Relaxed structures: Fm-3m Al(111) on P-3m1 Ta2C(01-11)

13 cells of Al(111) on 5 of Ta2C(01-11), with [1-32] along [10-1-1]; the film is strained by −0.2% and −2.0% in the plane and +1.1% along its normal. The learned potential PET-MAD placed the film on the substrate, for up to three pairs of terminations. DFT then relaxed up to 6 Å on each side of the interface, with the rest of the substrate held and the rest of the film rigid, and the same atoms of each slab alone.

The strained slab of Fm-3m Al(111) alone (Al78), relaxed in r2SCAN+rVV10:
78
Lattice="4.6539 5.6192 0 -10.8592 5.6192 0 0 0 25.6" pbc="T T F"
Al -0.289 1.781 6.992
Al -4.823 3.51 6.992
Al -2.079 3.942 6.992
Al 0.666 4.375 6.992
Al 3.411 4.807 6.992
Al -9.358 5.239 6.992
Al -6.613 5.671 6.992
Al -3.869 6.104 6.992
Al -1.124 6.536 6.992
Al 1.621 6.968 6.992
Al -8.403 7.833 6.992
Al -5.659 8.265 6.992
Al -2.914 8.697 6.992
Al 0.001 0.206 9.326
Al -1.789 2.368 9.326
Al 0.955 2.8 9.326
Al -6.324 4.096 9.326
Al -3.579 4.529 9.326
Al -0.835 4.961 9.326
Al 1.91 5.393 9.326
Al -8.114 6.258 9.326
Al -5.369 6.69 9.326
Al -2.625 7.122 9.326
Al 0.12 7.554 9.326
Al -7.159 8.851 9.326
Al -4.415 9.283 9.326
Al -1.501 0.791 11.639
Al -3.291 2.953 11.639
Al -0.547 3.385 11.639
Al 2.198 3.817 11.639
Al -7.826 4.681 11.639
Al -5.081 5.114 11.639
Al -2.337 5.546 11.639
Al 0.408 5.978 11.639
Al -9.616 6.843 11.639
Al -6.871 7.275 11.639
Al -4.127 7.707 11.639
Al -1.382 8.139 11.639
Al -5.917 9.868 11.639
Al -0.268 1.8 13.96
Al -4.803 3.529 13.96
Al -2.058 3.961 13.96
Al 0.686 4.393 13.96
Al 3.431 4.825 13.96
Al -9.338 5.258 13.96
Al -6.593 5.69 13.96
Al -3.848 6.122 13.96
Al -1.104 6.554 13.96
Al 1.641 6.987 13.96
Al -8.383 7.851 13.96
Al -5.638 8.284 13.96
Al -2.894 8.716 13.96
Al 0.02 0.224 16.274
Al -1.77 2.385 16.274
Al 0.974 2.817 16.274
Al -6.305 4.114 16.274
Al -3.561 4.546 16.274
Al -0.816 4.978 16.274
Al 1.929 5.41 16.274
Al -8.095 6.275 16.274
Al -5.35 6.707 16.274
Al -2.606 7.139 16.274
Al 0.139 7.572 16.274
Al -7.14 8.868 16.274
Al -4.396 9.301 16.274
Al -1.481 0.809 18.608
Al -3.271 2.97 18.608
Al -0.526 3.403 18.608
Al 2.218 3.835 18.608
Al -7.805 4.7 18.608
Al -5.061 5.132 18.608
Al -2.316 5.564 18.608
Al 0.428 5.996 18.608
Al -9.595 6.861 18.608
Al -6.851 7.293 18.608
Al -4.106 7.725 18.608
Al -1.361 8.157 18.608
Al -5.896 9.886 18.608
